Relaxed structures from a DFT study of interstitial O in amorphous InGaZnO4

They can include metastable forms and reference structures, such as a clean host or a free molecule. Learned potentials proposed many of the starting structures, and made any amorphous part.

A periodic cell (Ga24In24O97Zn24, charge -2), relaxed in HSE06:
169
Lattice="12.855 0 0 0 12.855 0 0 0 12.855" pbc="T T T"
O 5.494 7.467 0.141
O 0.851 7.715 0.332
O 11.269 8.63 0.32
O 8.294 7.44 0.364
In 2.837 7.953 0.377
O 2.983 9.989 0.555
Zn 4.786 10.794 0.801
Ga 5.953 0.885 0.92
O 0.802 4.007 1.021
O 0.216 11 1.047
In 7.964 11.491 0.967
Zn 11.239 10.45 1.114
Ga 6.676 8.538 1.228
Zn 8.082 3.456 1.343
In 5.112 5.771 1.303
Zn 0.696 0.468 1.492
Ga 10.334 1.015 1.49
In 11.682 4.133 1.522
Zn 2.424 3.073 1.594
O 11.189 6.058 1.666
Zn 12.413 7.474 1.7
O 4.33 1.673 1.778
O 9.959 2.848 1.812
Zn 9.411 6.73 1.803
O 6.601 4.572 1.947
O 8.013 9.669 2.041
O 7.027 1.951 2.103
O 3.493 6.942 2.05
O 2.232 12.216 2.128
O 6.264 12.165 2.098
O 5.313 9.53 2.24
O 11.843 0.568 2.41
O 9.143 12.785 2.418
O 3.738 4.313 2.52
O 6.29 7.098 2.795
In 1.327 10.52 2.795
O 1.595 1.838 2.933
In 5.465 3.059 3.013
O 10.58 10.521 3.001
O 8.873 5.281 3.18
O 0.296 8.571 3.166
In 3.321 0.648 3.274
Ga 3.036 5.71 3.405
O 9.971 7.868 3.363
Zn 7.839 0.86 3.548
Zn 4.642 8.193 3.5
Ga 9.12 9.457 3.451
O 11.823 3.791 3.65
Ga 7.116 5.668 3.69
O 1.275 6.055 3.682
In 6.142 10.868 3.707
O 2.719 9.334 3.805
Zn 10.901 12.341 3.841
Zn 10.026 2.922 3.961
Zn 11.758 9.429 4.161
Ga 1.667 7.868 4.309
In 0.128 1.875 4.405
O 12.826 11.188 4.366
O 4.301 12.011 4.42
O 4.426 2.008 4.572
O 6.036 4.436 4.569
Ga 0.101 4.936 4.58
O 8.322 2.433 4.668
In 9.983 6.265 4.674
O 3.534 6.938 4.726
O 11.002 1.346 4.781
O 8.002 9.877 4.833
O 6.975 12.553 4.944
O 5.36 9.403 5.058
Zn 3.635 10.359 5.221
O 11.943 6.219 5.331
O 7.891 6.706 5.317
O 1.032 3.572 5.354
In 5.223 0.487 5.797
O 10.991 8.966 5.829
O 0.88 0.639 5.944
Zn 4.818 3.667 5.853
O 10.02 11.887 5.904
Ga 0.6 11.724 6.003
O 1.273 8.084 6.093
Zn 8.13 11.482 6.064
In 6.952 8.512 6.162
O 9.815 4.99 6.392
O 2.197 10.931 6.376
Zn 10.5 0.915 6.599
In 7.715 2.807 6.569
O 3.447 4.735 6.555
Zn 12.298 7.72 6.596
Ga 10.751 10.475 6.817
O 5.671 2.253 6.944
In 3.867 6.777 6.854
Ga 1.897 3.831 6.982
Ga 8.228 5.787 6.973
O 5.862 7.048 7.189
Ga 1.992 9.351 7.231
O 8.715 1.189 7.438
O 12.395 11.031 7.413
Zn 11.43 5.213 7.517
O 3.84 9.061 7.457
O 7.123 10.347 7.47
O 4.662 12.644 7.633
O 11.812 1.77 7.724
O 7.342 4.419 7.7
O 0.597 4.893 7.719
Zn 0.845 1.11 7.925
O 2.438 2.303 7.854
O 8.36 7.278 8.064
O 11.584 7.057 8.198
In 5.126 10.731 8.245
O 9.757 10.024 8.267
In 4.372 1.866 8.59
O 2.817 6.782 8.643
O 1.255 9.152 8.846
Zn 6.646 6.887 8.985
In 10.029 8.036 9.111
Ga 8.248 10.659 9.181
Ga 8.593 1.147 9.253
Ga 11.476 2.643 9.265
O 1.054 12.515 9.316
O 11.27 4.469 9.361
In 1.094 5.962 9.401
In 12.714 10.588 9.573
In 3.204 8.56 9.708
O 6.941 1.699 9.821
O 4.587 3.519 9.887
O 3.852 10.492 9.882
O 6.516 11.202 9.869
Zn 2.796 12.037 9.93
O 8.992 12.286 9.941
O 9.88 2.151 10.033
O 5.463 8.085 10.052
O 0.108 2.12 10.217
O 4.095 0.638 10.265
O 8.338 9.176 10.373
O 11.305 9.107 10.489
O 6.619 5.714 10.629
O 1.766 4.528 10.758
O 11.803 12.073 10.838
Ga 11.202 5.501 10.893
O 12.658 6.639 10.875
O 9.769 6.666 10.927
In 6.131 0.095 11
In 6.397 3.482 11.007
Zn 6.378 9.504 10.994
Ga 0.344 0.438 11.052
Ga 3.42 3.97 11.236
Ga 5.084 6.701 11.338
O 3.266 7.298 11.348
O 0.915 9.812 11.327
Ga 10.109 12.338 11.463
Zn 8.174 5.941 11.832
Ga 12.627 8.352 11.771
O 2.035 12.515 11.816
Zn 9.78 2.802 11.854
In 0.573 3.241 11.957
In 9.566 8.792 12.02
Ga 3.636 1.008 12.103
O 11.316 4.088 12.138
O 5.484 2.009 12.213
O 8.169 3.93 12.219
O 4.586 5.021 12.22
O 2.741 2.595 12.36
O 10.106 0.978 12.537
O 7.404 0.19 12.611
Ga 1.588 10.899 12.643
O 0.149 1.302 12.71
O 9.725 10.939 12.675
O 4.718 12.496 12.719
O 6.552 10.021 12.787
